Relaxed structures from a DFT study of an O vacancy in amorphous In-Ga-Zn oxide (In:Ga:Zn = 1:1:2)

They can include metastable forms and reference structures, such as a clean host or a free molecule. Learned potentials proposed many of the starting structures, and made any amorphous part.

A periodic cell (Ga18In18O89Zn36, charge +2), relaxed in r2SCAN:
161
Lattice="12.7859 0 0 0 12.7859 0 0 0 12.7859" pbc="T T T"
O 10.986 7.58 0.169
Zn 8.261 2.724 0.301
O 12.383 4.537 0.28
Ga 12.629 8.389 0.299
O 3.047 5.455 0.366
In 4.793 10.014 0.43
O 12.572 10.216 0.446
Zn 10.992 11.366 0.373
In 11.328 2.045 0.581
O 6.907 9.468 0.588
O 4.851 12.157 0.734
Zn 7.212 7.49 0.765
O 9.622 10.076 0.757
In 10.47 5.546 0.855
O 7.876 12.512 0.911
O 6.503 2.609 1.095
In 1.191 5.61 1.119
O 2.717 9.87 1.081
O 9.827 3.49 1.188
Ga 1.224 10.87 1.349
O 1.49 12.669 1.301
O 10.918 0.182 1.411
Ga 8.05 10.762 1.371
Zn 6.269 0.649 1.499
In 4.498 6.438 1.571
O 8.886 6.894 1.629
O 0.402 7.387 1.751
Zn 10.009 8.516 1.789
O 12.566 2.039 2.333
O 6.221 7.274 2.499
O 4.721 4.596 2.592
Zn 4.301 11.858 2.63
O 4.838 9.93 2.758
O 1.553 4.638 2.91
O 11.171 5.208 2.916
Zn 6.291 3.507 2.981
O 3.067 7.201 3.012
Zn 12.542 3.781 3.144
O 0.919 10.318 3.113
Ga 11.278 0.548 3.172
In 1.527 0.892 3.153
Zn 9.631 3.668 3.154
Zn 7.885 6.228 3.195
In 2.839 9.238 3.199
O 7.939 10.403 3.211
O 3.198 2.128 3.266
O 5.701 0.269 3.375
Ga 3.248 3.926 3.4
Zn 11.951 6.96 3.373
O 11.05 8.656 3.426
O 7.921 4.379 3.494
O 10.002 1.814 3.807
In 6.365 8.88 3.843
O 10.817 11.511 3.78
Ga 12.086 10.11 3.95
O 3.021 12.418 3.996
Zn 2.007 6.191 4.235
Ga 9.156 11.064 4.415
O 12.708 0.466 4.47
Ga 4.379 1.2 4.563
O 5.668 2.655 4.729
O 7.979 7.497 4.698
Zn 6.415 11.969 4.862
O 12.591 3.359 5.016
O 0.273 6.633 5.035
O 3.03 4.692 5.127
O 3.008 9.656 5.27
Ga 9.157 1.48 5.395
O 8.344 12.559 5.365
O 6.476 10.11 5.515
Ga 12.296 1.721 5.744
O 5.024 7.421 5.654
O 12.577 9.88 5.732
Zn 3.111 11.536 5.771
Zn 12.492 5 5.934
Zn 9.209 8.195 6.022
O 9.434 10.164 6.011
O 4.947 12.571 5.954
O 3.36 1.735 6.09
Zn 4.423 5.615 6.101
Zn 6.88 6.678 6.075
O 8.305 2.897 6.201
Ga 6.485 3.221 6.244
O 10.642 1.29 6.522
Ga 3.785 8.536 6.479
In 0.376 8.075 6.614
O 6.269 4.995 6.693
In 2.495 3.372 6.871
O 10.913 7.953 7.045
O 2.324 7.543 7.062
O 0.611 1.975 7.22
O 11.056 4.616 7.229
Ga 6.452 9.472 7.241
Zn 8.46 11.572 7.219
In 11.202 10.162 7.251
O 7.591 7.991 7.383
Zn 9.138 4.148 7.47
O 0.985 4.689 7.551
O 2.419 11.837 7.61
In 4.514 0.818 7.701
O 3.704 4.901 7.85
O 4.737 9.286 7.878
O 5.863 2.641 8.01
Zn 1.549 0.693 8.271
O 7.274 10.607 8.388
O 10.244 11.559 8.379
O 7.947 0.413 8.503
In 9.98 0.915 8.495
In 12.356 3.37 8.455
In 10.942 6.338 8.514
In 2.138 6.128 8.62
O 0.176 9.788 8.565
O 3.008 1.984 8.701
O 9.016 5.708 8.752
O 0.115 7.069 8.779
Zn 5.322 4.622 8.853
O 9.089 2.84 8.972
Ga 1.615 10.906 9.025
Zn 7.694 7.15 9.1
O 5.111 12.353 9.249
O 11.649 1.614 9.437
Zn 4.468 10.443 9.466
In 7.153 2.199 9.63
Ga 6.965 11.981 9.656
O 6.208 6.055 9.815
Ga 12.606 8.539 9.932
O 0.96 12.459 9.855
O 11.644 4.465 10.079
O 10.778 8.776 10.121
O 2.708 9.935 10.086
Zn 10.096 10.672 10.204
O 3.183 6.739 10.292
Ga 3.237 2.546 10.418
O 1.862 3.83 10.538
Ga 12.279 0.407 10.684
In 9.74 3.775 10.713
O 4.636 3.752 10.793
O 8.336 11.245 10.833
O 6.787 0.675 11.016
O 7.912 7.903 10.981
Zn 5.115 6.95 11.125
O 5.5 10.593 11.159
O 7.519 3.598 11.259
Zn 3.151 5.099 11.322
Zn 7.524 5.655 11.333
Zn 2.7 8.431 11.342
O 11.017 12.035 11.288
Zn 0.183 3.774 11.414
Zn 9.78 7.68 11.449
Zn 7.26 9.689 11.39
O 0.743 8.158 11.47
O 3.409 1.156 11.581
Zn 4.973 12.694 11.575
O 9.465 5.601 11.726
Zn 8.601 0.129 11.935
O 0.129 1.681 11.944
O 9.671 1.881 11.872
Zn 5.774 3.794 12.439
Zn 1.853 0.836 12.528
O 4.314 8.068 12.471
O 6.08 5.864 12.736

A periodic cell (Ga18In18O89Zn36, charge +2), relaxed in HSE06:
161
Lattice="12.7859 0 0 0 12.7859 0 0 0 12.7859" pbc="T T T"
O 10.994 7.574 0.16
Zn 8.265 2.733 0.308
O 12.418 4.583 0.295
Ga 12.633 8.383 0.287
O 3.063 5.499 0.371
In 4.8 10.019 0.426
Zn 11.012 11.348 0.37
O 12.594 10.203 0.466
In 11.303 1.993 0.59
O 6.907 9.48 0.584
O 9.624 10.073 0.75
O 4.866 12.147 0.738
In 10.493 5.544 0.843
Zn 7.211 7.494 0.759
O 7.881 12.511 0.912
O 6.507 2.608 1.098
In 1.219 5.629 1.131
O 2.748 9.903 1.125
O 9.855 3.484 1.17
O 1.49 12.661 1.319
O 10.922 0.154 1.434
Ga 8.062 10.765 1.363
Ga 1.232 10.862 1.377
Zn 6.274 0.644 1.51
In 4.509 6.42 1.603
O 8.892 6.89 1.609
O 0.409 7.39 1.738
Zn 10.017 8.51 1.777
O 12.556 2.029 2.325
O 6.219 7.286 2.492
O 4.709 4.588 2.615
Zn 4.307 11.853 2.634
O 4.857 9.928 2.764
O 1.558 4.643 2.91
O 11.169 5.212 2.9
Zn 6.292 3.506 2.994
O 3.067 7.204 3.01
Zn 9.637 3.672 3.137
Zn 12.547 3.779 3.124
O 0.929 10.301 3.13
Ga 11.284 0.55 3.185
In 1.527 0.885 3.155
Zn 7.901 6.237 3.185
In 2.865 9.235 3.205
O 7.968 10.405 3.201
O 3.178 2.129 3.29
O 5.694 0.273 3.382
Ga 3.238 3.92 3.422
Zn 11.962 6.957 3.366
O 11.064 8.655 3.413
O 7.928 4.385 3.472
O 9.996 1.809 3.802
In 6.402 8.906 3.811
O 10.833 11.513 3.806
Ga 12.091 10.102 3.949
O 3.021 12.428 3.999
Zn 2.012 6.19 4.239
Ga 9.166 11.076 4.416
O 12.716 0.489 4.472
Ga 4.373 1.199 4.572
O 5.677 2.644 4.742
O 7.961 7.507 4.689
Zn 6.41 11.985 4.879
O 12.547 3.366 5.003
O 0.274 6.63 5.044
O 3.012 4.686 5.142
O 3.018 9.654 5.262
Ga 9.161 1.484 5.39
O 8.35 12.564 5.362
O 6.48 10.11 5.497
Ga 12.297 1.736 5.748
O 4.986 7.401 5.676
O 12.57 9.87 5.734
Zn 3.099 11.537 5.77
Zn 12.51 4.987 5.947
Zn 9.179 8.215 6.026
O 9.44 10.172 6.006
O 4.936 12.585 5.962
O 3.377 1.761 6.11
Zn 4.421 5.591 6.113
Zn 6.841 6.704 6.067
O 8.312 2.897 6.204
Ga 6.497 3.227 6.245
O 10.642 1.293 6.515
Ga 3.772 8.537 6.482
In 0.36 8.074 6.604
O 6.268 4.995 6.667
In 2.502 3.375 6.901
O 10.91 7.965 7.03
O 2.298 7.57 7.076
O 0.606 1.997 7.224
Ga 6.44 9.487 7.224
In 11.203 10.165 7.239
Zn 8.472 11.573 7.221
O 11.072 4.619 7.254
O 7.57 8.004 7.379
Zn 9.154 4.143 7.482
O 0.994 4.682 7.576
O 2.375 11.829 7.592
In 4.534 0.848 7.697
O 3.695 4.903 7.866
O 4.732 9.3 7.861
O 5.887 2.646 8.023
Zn 1.557 0.696 8.259
O 7.26 10.625 8.365
O 10.255 11.562 8.359
O 7.97 0.418 8.513
In 9.988 0.918 8.479
In 12.358 3.374 8.476
In 10.929 6.364 8.476
In 2.134 6.145 8.606
O 0.152 9.79 8.568
O 3.019 1.98 8.712
O 9.026 5.736 8.728
O 0.091 7.064 8.77
Zn 5.299 4.608 8.886
O 9.099 2.841 8.986
Ga 1.59 10.909 9.013
Zn 7.678 7.146 9.093
O 5.116 12.369 9.217
O 11.649 1.595 9.419
Zn 4.459 10.467 9.448
In 7.176 2.191 9.629
Ga 6.957 11.984 9.644
O 6.205 6.047 9.82
O 0.953 12.462 9.845
Ga 12.585 8.535 9.922
O 11.646 4.407 10.113
O 10.763 8.763 10.111
O 2.701 9.947 10.055
Zn 10.096 10.677 10.19
O 3.16 6.712 10.288
Ga 3.237 2.524 10.435
O 1.862 3.783 10.592
Ga 12.272 0.398 10.673
In 9.748 3.751 10.733
O 4.626 3.74 10.804
O 8.329 11.242 10.813
O 6.78 0.676 10.997
O 7.9 7.894 10.989
Zn 5.111 6.945 11.133
O 5.502 10.62 11.142
O 7.524 3.589 11.255
Zn 3.128 5.08 11.333
Zn 7.525 5.647 11.331
Zn 2.698 8.434 11.296
O 11.035 12.014 11.285
Zn 9.776 7.665 11.444
Zn 7.254 9.693 11.386
Zn 0.175 3.747 11.453
O 0.735 8.18 11.452
O 3.398 1.134 11.591
Zn 4.973 12.684 11.579
O 9.47 5.577 11.727
Zn 8.571 0.118 11.925
O 9.663 1.867 11.879
O 0.099 1.653 11.959
Zn 5.779 3.79 12.437
O 4.312 8.113 12.428
Zn 1.835 0.825 12.536
O 6.073 5.867 12.734

A periodic cell (Ga18In18O89Zn36, charge +2), relaxed in r2SCAN:
161
Lattice="12.7859 0 0 0 12.7859 0 0 0 12.7859" pbc="T T T"
O 12.237 4.63 0.066
O 10.921 7.501 0.071
Ga 12.558 8.356 0.187
Zn 11.026 11.468 0.2
O 2.748 9.666 0.403
O 12.522 10.211 0.416
In 11.533 2.305 0.521
In 4.806 10.155 0.459
Zn 8.476 3.144 0.605
O 2.896 5.75 0.609
O 4.94 12.258 0.638
O 6.866 9.65 0.689
O 9.652 10.201 0.714
Zn 7.225 7.65 0.842
In 10.403 5.549 0.975
O 7.973 12.614 0.953
O 6.649 2.659 1.089
Ga 1.349 10.726 1.087
O 1.742 12.511 1.076
O 11.195 0.321 1.226
In 0.973 5.464 1.28
Ga 8.105 10.864 1.401
Zn 6.413 0.728 1.633
O 10.11 3.437 1.603
O 0.589 7.513 1.589
O 8.882 7.007 1.735
Zn 10.03 8.581 1.664
O 0.444 2.501 1.789
In 4.471 6.402 1.811
O 11.721 5.434 2.638
O 6.238 7.288 2.62
Zn 4.251 11.985 2.591
O 4.761 4.587 2.729
O 4.657 9.988 2.68
In 1.52 0.966 2.785
O 1.076 10.273 2.923
Ga 10.975 0.348 3.005
Zn 6.337 3.529 3.03
Zn 12.608 3.681 3.149
O 1.635 4.656 3.14
O 7.982 10.3 3.202
O 3.192 2.115 3.297
Zn 7.963 6.234 3.28
O 3.162 7.237 3.338
Zn 12.236 7.154 3.256
O 11.138 8.701 3.256
O 5.699 0.225 3.431
In 2.825 9.227 3.417
Zn 9.701 3.408 3.51
O 8.027 4.352 3.458
O 9.541 1.357 3.619
Ga 3.314 3.892 3.573
O 10.852 11.408 3.739
Ga 12.222 10.061 3.816
O 12.492 0.912 3.907
In 6.383 8.851 3.912
O 2.948 12.445 3.995
Ga 9.221 10.829 4.426
Zn 2.054 6.126 4.458
Ga 4.226 1.185 4.636
O 5.444 2.682 4.716
O 11.401 3.383 4.652
O 8.024 7.473 4.81
O 0.241 6.533 5.027
Zn 6.327 11.926 4.979
Ga 8.858 1.181 5.287
O 3.163 4.679 5.327
O 3.078 9.678 5.43
O 8.282 12.23 5.435
Ga 11.994 1.586 5.572
Zn 11.932 5.036 5.556
O 12.695 9.698 5.579
O 6.453 10.045 5.567
Zn 3.233 11.519 5.793
O 5.121 7.466 5.892
O 8.019 2.652 5.977
O 9.753 10.039 6.001
Zn 9.37 8.097 6.117
O 4.881 12.627 6.066
O 3.098 1.678 6.173
Zn 6.996 6.569 6.173
Ga 6.265 3.152 6.261
O 10.305 1.496 6.45
Zn 4.484 5.68 6.373
O 12.562 12.702 6.417
O 0.495 2.471 6.609
Ga 3.729 8.478 6.646
In 0.249 7.919 6.65
O 6.316 4.917 6.777
Zn 1.459 0.695 6.861
O 10.962 7.397 6.876
Zn 9.43 3.466 6.953
In 11.717 10.938 6.953
In 2.526 3.526 7.061
O 2.276 7.472 7.129
O 10.95 4.548 7.167
Zn 8.62 11.191 7.189
Ga 6.432 9.265 7.257
O 7.712 7.907 7.499
O 2.536 12.072 7.745
O 0.987 4.804 7.812
In 4.239 0.753 7.917
O 5.675 2.387 7.885
O 4.749 9.252 7.98
O 3.775 5.048 8.12
In 12.38 3.325 8.313
O 7.261 10.52 8.33
O 10.211 11.594 8.291
In 9.959 0.887 8.477
O 7.902 0.432 8.568
In 11.085 6.166 8.573
O 0.172 10.193 8.564
O 2.845 2.168 8.761
O 9.14 2.871 8.828
O 0.098 7.296 8.804
In 2.111 6.211 8.919
O 11.833 1.449 9.068
Ga 1.603 11.278 9.191
Zn 5.346 4.843 9.253
Zn 7.844 7.26 9.314
In 7.144 2.247 9.355
Ga 6.975 11.925 9.496
Zn 4.468 10.333 9.571
O 5.136 12.256 9.594
O 9.451 6.198 9.808
Ga 12.479 8.855 9.792
O 11.536 4.399 9.932
O 6.186 6.436 9.878
O 2.658 10.086 10.024
O 10.695 9.082 10.131
Zn 9.963 10.856 10.162
Ga 3.105 2.853 10.429
O 0.985 12.382 10.53
Ga 12.208 0.547 10.616
O 7.21 3.961 10.561
In 9.479 4.045 10.615
O 1.936 4.322 10.604
O 3.19 7.069 10.574
O 4.583 3.922 10.943
O 8.098 11.392 10.883
Zn 5.086 7.585 10.965
O 6.648 1.238 11.202
Zn 0.175 3.966 11.228
O 5.296 9.534 11.218
O 10.757 12.338 11.186
Zn 9.87 7.707 11.255
O 7.965 7.929 11.308
O 0.552 8.307 11.313
Zn 2.432 8.758 11.4
Zn 7.318 9.712 11.499
Zn 4.924 0.33 11.615
O 3.352 1.448 11.581
Zn 3.346 5.372 11.636
Zn 7.172 5.813 11.585
O 0.094 1.892 11.721
O 9.562 2.219 11.922
Zn 8.532 0.483 11.973
Zn 6.021 3.041 12.016
Zn 1.733 0.634 12.148
O 8.808 4.989 12.427
O 5.7 6.683 12.737

A periodic cell (Ga18In18O89Zn36, charge +2), relaxed in HSE06:
161
Lattice="12.7859 0 0 0 12.7859 0 0 0 12.7859" pbc="T T T"
O 12.308 4.723 0.145
O 10.911 7.497 0.062
Ga 12.549 8.331 0.169
Zn 11.041 11.428 0.202
O 2.754 9.664 0.395
O 12.54 10.174 0.437
In 11.486 2.196 0.537
In 4.802 10.157 0.46
Zn 8.484 3.161 0.591
O 3 5.819 0.553
O 4.928 12.245 0.628
O 6.86 9.656 0.689
O 9.642 10.191 0.714
Zn 7.234 7.659 0.846
In 10.428 5.551 0.991
O 7.951 12.603 0.956
O 6.654 2.66 1.079
Ga 1.358 10.701 1.111
O 1.724 12.493 1.103
In 1.117 5.505 1.2
O 11.183 0.256 1.268
Ga 8.106 10.861 1.399
Zn 6.405 0.731 1.636
O 10.138 3.408 1.567
O 0.533 7.451 1.581
O 8.88 7.017 1.724
Zn 10.038 8.58 1.669
O 0.376 2.45 1.809
In 4.521 6.406 1.82
O 6.242 7.31 2.627
Zn 4.251 11.991 2.597
O 4.74 4.586 2.729
O 4.655 9.999 2.672
In 1.502 0.964 2.798
O 11.45 5.419 2.834
O 1.096 10.228 2.941
Ga 11.001 0.329 3.047
Zn 6.332 3.54 3.031
Zn 12.55 3.743 3.062
O 1.613 4.677 3.063
Zn 12.197 7.115 3.239
O 11.158 8.705 3.25
O 8.002 10.306 3.204
O 3.158 2.123 3.304
Zn 8.009 6.239 3.282
O 3.145 7.239 3.289
O 5.69 0.236 3.431
O 8.035 4.35 3.422
In 2.863 9.225 3.44
Zn 9.729 3.427 3.479
O 9.572 1.355 3.626
Ga 3.282 3.896 3.554
Ga 12.236 10.046 3.833
O 10.868 11.392 3.77
In 6.434 8.866 3.897
O 12.519 0.86 3.95
O 2.95 12.464 4.003
Zn 2.033 6.132 4.413
Ga 9.23 10.836 4.438
Ga 4.21 1.199 4.641
O 5.442 2.68 4.719
O 11.431 3.344 4.652
O 8.014 7.475 4.81
O 0.239 6.53 5.014
Zn 6.328 11.949 4.985
Ga 8.878 1.194 5.284
O 3.104 4.671 5.299
O 3.092 9.691 5.434
O 8.29 12.245 5.428
Zn 11.842 5.06 5.488
O 6.436 10.049 5.547
Ga 12.012 1.617 5.58
O 12.678 9.698 5.608
Zn 3.232 11.537 5.798
O 5.077 7.448 5.878
O 8.031 2.66 5.966
O 9.747 10.042 6.009
Zn 9.359 8.104 6.125
O 4.881 12.648 6.071
O 3.1 1.699 6.186
Zn 6.947 6.603 6.175
Ga 6.277 3.146 6.255
Zn 4.462 5.652 6.316
O 10.311 1.504 6.458
O 12.558 12.732 6.463
In 0.219 7.9 6.626
Ga 3.727 8.483 6.646
O 0.5 2.484 6.652
O 6.292 4.916 6.736
O 10.949 7.342 6.837
Zn 1.457 0.721 6.915
Zn 9.44 3.46 6.967
In 11.74 10.965 6.971
In 2.507 3.534 7.069
O 2.249 7.514 7.127
O 10.967 4.544 7.171
Ga 6.434 9.301 7.248
Zn 8.638 11.211 7.187
O 7.689 7.926 7.491
O 2.543 12.086 7.752
In 4.25 0.771 7.908
O 5.707 2.389 7.889
O 1.008 4.794 7.895
O 4.758 9.25 7.97
O 3.749 5.064 8.081
In 12.376 3.343 8.336
O 7.255 10.56 8.303
O 10.222 11.615 8.284
In 9.971 0.903 8.471
O 7.927 0.455 8.598
In 11.084 6.161 8.563
O 0.165 10.228 8.595
O 2.873 2.172 8.762
O 9.143 2.88 8.836
O 0.073 7.314 8.777
In 2.118 6.258 8.881
O 11.817 1.478 9.099
Zn 5.303 4.854 9.212
Ga 1.614 11.293 9.198
Zn 7.841 7.249 9.297
In 7.156 2.261 9.366
Ga 6.98 11.946 9.49
Zn 4.474 10.326 9.568
O 5.141 12.253 9.58
O 9.457 6.19 9.784
Ga 12.475 8.862 9.785
O 6.194 6.398 9.868
O 11.54 4.398 9.964
O 2.664 10.098 10.02
O 10.697 9.083 10.126
Zn 9.97 10.864 10.153
Ga 3.097 2.828 10.443
O 3.198 7.063 10.536
O 1.014 12.423 10.518
Ga 12.218 0.543 10.616
O 7.258 3.927 10.619
In 9.498 4.029 10.624
O 1.93 4.258 10.699
O 4.599 3.897 10.893
O 8.091 11.387 10.871
Zn 5.115 7.561 10.974
O 6.631 1.226 11.184
Zn 9.864 7.7 11.24
O 5.282 9.516 11.227
O 10.812 12.296 11.194
Zn 0.147 3.952 11.299
O 7.962 7.936 11.261
O 0.553 8.303 11.302
Zn 2.433 8.762 11.384
Zn 7.306 9.71 11.5
Zn 4.911 0.312 11.602
O 3.35 1.442 11.605
Zn 3.369 5.355 11.578
Zn 7.203 5.797 11.573
O 0.06 1.878 11.756
O 9.556 2.185 11.921
Zn 8.472 0.482 11.976
Zn 6.016 3.027 12.01
Zn 1.731 0.627 12.176
O 8.87 4.997 12.422
O 5.752 6.665 12.737

A periodic cell (Ga18In18O89Zn36, charge +2), relaxed in r2SCAN:
161
Lattice="12.7859 0 0 0 12.7859 0 0 0 12.7859" pbc="T T T"
O 11.006 7.606 0.13
Zn 8.319 2.796 0.339
O 12.451 4.643 0.272
O 3.145 5.564 0.346
Ga 12.647 8.416 0.277
Zn 11.02 11.386 0.344
In 11.345 2.043 0.546
In 4.817 10.055 0.456
O 12.598 10.236 0.458
O 6.928 9.555 0.588
O 9.653 10.094 0.747
O 4.845 12.166 0.719
In 10.508 5.587 0.84
Zn 7.28 7.606 0.813
O 7.927 12.536 0.937
O 6.546 2.502 1.068
In 1.288 5.695 1.094
O 9.896 3.52 1.184
O 2.754 9.935 1.152
O 1.485 12.691 1.305
O 10.933 0.193 1.399
Ga 8.105 10.793 1.396
Ga 1.231 10.89 1.384
Zn 6.308 0.578 1.552
In 4.625 6.381 1.609
O 8.941 6.941 1.659
O 0.425 7.433 1.741
Zn 10.063 8.548 1.79
O 12.577 2.067 2.3
O 4.766 4.578 2.643
O 6.277 7.304 2.564
Zn 4.27 11.844 2.628
O 4.869 9.938 2.783
Zn 6.326 3.479 2.943
O 1.592 4.66 2.87
O 11.191 5.241 2.909
O 3.109 7.188 2.979
In 1.521 0.925 3.146
Zn 12.576 3.822 3.08
O 0.934 10.335 3.143
Ga 11.274 0.556 3.158
O 3.212 2.134 3.235
Zn 9.694 3.699 3.155
Zn 7.932 6.242 3.206
In 2.863 9.222 3.202
O 7.964 10.418 3.228
O 5.695 0.226 3.381
Ga 3.264 3.927 3.402
O 7.952 4.374 3.417
Zn 11.978 6.988 3.363
O 11.075 8.679 3.438
O 10.005 1.823 3.8
O 10.819 11.528 3.795
In 6.39 8.896 3.885
Ga 12.101 10.133 3.969
O 3.005 12.436 3.986
Zn 2.029 6.207 4.21
Ga 9.169 11.072 4.446
O 12.701 0.497 4.451
Ga 4.38 1.194 4.54
O 5.702 2.625 4.686
O 8.013 7.486 4.731
Zn 6.413 11.96 4.889
O 12.568 3.399 4.962
O 0.306 6.662 5.023
O 3.029 4.706 5.12
O 3.008 9.641 5.274
Ga 9.154 1.489 5.385
O 8.344 12.566 5.396
O 6.513 10.111 5.557
Ga 12.265 1.768 5.702
O 5.037 7.434 5.676
Zn 3.097 11.53 5.74
O 12.582 9.896 5.751
Zn 12.505 5.026 5.906
O 4.923 12.571 5.939
Zn 9.229 8.188 6.047
O 9.44 10.164 6.035
O 3.367 1.774 6.051
Zn 4.415 5.636 6.102
Zn 6.893 6.68 6.093
O 8.304 2.919 6.171
Ga 6.481 3.229 6.202
O 10.634 1.315 6.518
Ga 3.791 8.541 6.501
In 0.405 8.091 6.62
O 6.263 4.995 6.683
In 2.484 3.396 6.851
O 2.34 7.543 7.094
O 10.934 7.954 7.051
O 0.595 2.017 7.163
O 11.062 4.636 7.194
Zn 8.453 11.572 7.246
Ga 6.479 9.443 7.274
In 11.204 10.161 7.27
Zn 9.153 4.157 7.434
O 7.611 7.964 7.421
O 0.977 4.709 7.546
O 2.4 11.86 7.557
In 4.489 0.858 7.66
O 3.708 4.9 7.845
O 5.86 2.637 7.947
O 4.751 9.3 7.887
Zn 1.504 0.703 8.184
In 12.339 3.385 8.431
O 7.275 10.609 8.409
O 10.238 11.575 8.375
In 9.99 0.912 8.5
In 10.964 6.338 8.506
O 7.938 0.395 8.601
O 0.184 9.809 8.555
O 2.948 1.996 8.657
In 2.138 6.109 8.655
Zn 5.35 4.658 8.816
O 9.053 5.672 8.78
O 0.121 7.088 8.789
O 9.116 2.842 8.931
Ga 1.614 10.943 8.986
Zn 7.732 7.115 9.156
O 5.096 12.454 9.232
O 11.673 1.624 9.404
Zn 4.478 10.501 9.43
In 7.175 2.188 9.526
Ga 6.893 11.927 9.706
O 0.991 12.504 9.812
O 6.23 6.031 9.852
Ga 12.587 8.569 9.923
O 2.73 10.011 10.045
O 11.64 4.49 10.064
O 10.772 8.829 10.117
Zn 10.096 10.727 10.222
O 3.227 6.725 10.283
Ga 3.168 2.555 10.362
O 1.907 3.923 10.548
Ga 12.323 0.442 10.663
O 4.672 3.634 10.72
In 9.704 3.849 10.665
O 7.943 8.014 10.918
O 8.355 11.385 10.864
O 5.661 10.769 11.024
O 6.646 0.932 11.148
Zn 5.196 7.095 11.103
O 7.53 3.574 11.231
Zn 2.691 8.457 11.229
Zn 3.345 5.09 11.334
O 11.099 12.047 11.273
Zn 0.209 3.871 11.403
Zn 9.757 7.697 11.443
O 0.755 8.202 11.443
Zn 7.335 9.753 11.407
Zn 7.39 5.534 11.492
O 3.407 1.234 11.611
Zn 4.918 12.702 11.554
O 9.396 5.617 11.761
O 0.157 1.734 11.916
O 9.682 1.924 11.857
Zn 8.546 0.246 11.952
Zn 5.788 2.831 12.094
O 4.318 8.319 12.256
Zn 1.849 0.888 12.558
O 6.122 6.248 12.764

A periodic cell (Ga18In18O89Zn36, charge +2), relaxed in HSE06:
161
Lattice="12.7859 0 0 0 12.7859 0 0 0 12.7859" pbc="T T T"
O 11.017 7.598 0.127
Zn 8.322 2.807 0.349
O 12.484 4.689 0.282
Ga 12.655 8.408 0.268
Zn 11.038 11.367 0.34
O 3.16 5.624 0.354
In 4.816 10.036 0.506
O 12.616 10.222 0.482
In 11.319 1.994 0.553
O 6.924 9.564 0.585
O 9.655 10.087 0.739
O 4.861 12.134 0.718
In 10.528 5.585 0.83
Zn 7.276 7.607 0.808
O 7.929 12.53 0.935
O 6.555 2.496 1.081
In 1.313 5.709 1.109
O 9.923 3.513 1.169
O 2.768 9.932 1.197
O 1.502 12.674 1.319
O 10.94 0.164 1.419
Ga 8.116 10.792 1.384
Ga 1.239 10.875 1.413
Zn 6.314 0.571 1.559
O 8.944 6.939 1.641
In 4.641 6.345 1.652
O 0.439 7.435 1.732
Zn 10.072 8.542 1.78
O 12.573 2.055 2.289
O 6.275 7.311 2.564
Zn 4.27 11.845 2.634
O 4.756 4.554 2.669
O 4.88 9.933 2.793
O 1.599 4.661 2.872
O 11.193 5.243 2.892
Zn 6.332 3.465 2.956
O 3.119 7.184 2.993
In 1.518 0.915 3.144
Zn 9.699 3.7 3.14
Zn 12.583 3.816 3.062
Ga 11.279 0.555 3.169
Zn 7.951 6.25 3.199
In 2.879 9.209 3.221
O 0.942 10.32 3.163
O 7.991 10.416 3.215
O 3.19 2.131 3.262
O 5.685 0.228 3.384
Ga 3.252 3.918 3.43
O 7.959 4.379 3.397
Zn 11.991 6.983 3.357
O 11.089 8.676 3.425
O 10.001 1.816 3.794
O 10.835 11.528 3.814
In 6.429 8.915 3.856
Ga 12.104 10.123 3.971
O 3.002 12.445 3.989
Zn 2.033 6.202 4.22
Ga 9.178 11.079 4.441
O 12.707 0.517 4.453
Ga 4.373 1.194 4.55
O 5.716 2.606 4.701
O 8.004 7.494 4.725
O 12.522 3.405 4.949
Zn 6.406 11.975 4.902
O 0.306 6.655 5.035
O 3.014 4.7 5.138
O 3.02 9.642 5.27
Ga 9.159 1.493 5.38
O 8.351 12.57 5.388
O 6.515 10.11 5.532
Ga 12.266 1.78 5.706
O 5.005 7.418 5.699
Zn 3.082 11.535 5.739
O 12.576 9.882 5.753
Zn 12.518 5.01 5.919
O 4.913 12.591 5.941
O 9.451 10.167 6.023
O 3.385 1.809 6.071
Zn 4.417 5.613 6.118
Zn 6.863 6.701 6.082
Zn 9.207 8.202 6.055
O 8.313 2.916 6.177
Ga 6.496 3.236 6.203
O 10.633 1.317 6.512
Ga 3.779 8.543 6.504
O 6.264 4.995 6.649
In 0.384 8.085 6.614
In 2.488 3.404 6.885
O 10.931 7.961 7.044
O 2.313 7.574 7.109
O 0.589 2.041 7.167
O 11.076 4.636 7.219
Ga 6.471 9.449 7.249
Zn 8.479 11.576 7.232
In 11.204 10.162 7.258
O 7.593 7.97 7.415
Zn 9.167 4.152 7.451
O 2.346 11.856 7.53
In 4.515 0.9 7.65
O 0.983 4.706 7.575
O 3.7 4.906 7.862
O 4.751 9.319 7.865
O 5.888 2.652 7.962
Zn 1.517 0.714 8.173
O 7.282 10.618 8.361
O 10.252 11.583 8.353
In 9.995 0.918 8.486
In 12.338 3.389 8.451
In 10.954 6.354 8.483
O 7.958 0.4 8.622
In 2.135 6.134 8.642
O 0.153 9.812 8.558
O 2.96 2 8.665
O 9.061 5.696 8.764
O 0.098 7.085 8.785
O 9.118 2.842 8.948
Zn 5.319 4.638 8.867
Ga 1.579 10.953 8.964
Zn 7.718 7.114 9.154
O 5.115 12.483 9.184
O 11.669 1.614 9.391
Zn 4.463 10.536 9.397
In 7.191 2.175 9.532
Ga 6.889 11.899 9.671
O 0.979 12.513 9.797
O 6.222 6.029 9.859
Ga 12.564 8.568 9.916
O 2.719 10.035 9.996
O 11.637 4.444 10.094
O 10.756 8.82 10.113
Zn 10.098 10.736 10.208
O 3.196 6.706 10.286
Ga 3.173 2.53 10.381
O 1.907 3.872 10.611
Ga 12.314 0.437 10.651
O 4.661 3.626 10.734
In 9.704 3.832 10.686
O 8.354 11.387 10.843
O 7.935 8.009 10.927
O 5.7 10.815 10.947
Zn 5.189 7.105 11.104
O 6.619 0.98 11.171
O 7.538 3.579 11.229
Zn 2.683 8.479 11.173
O 11.121 12.024 11.27
Zn 0.199 3.848 11.436
Zn 3.315 5.076 11.353
Zn 9.754 7.686 11.443
O 0.747 8.231 11.426
Zn 7.323 9.757 11.402
Zn 7.378 5.537 11.498
O 3.398 1.198 11.612
Zn 4.926 12.679 11.554
O 9.398 5.599 11.769
Zn 8.505 0.24 11.938
O 0.127 1.706 11.932
O 9.669 1.911 11.866
Zn 5.809 2.793 12.082
O 4.334 8.422 12.151
Zn 1.831 0.872 12.559
O 6.098 6.266 12.769
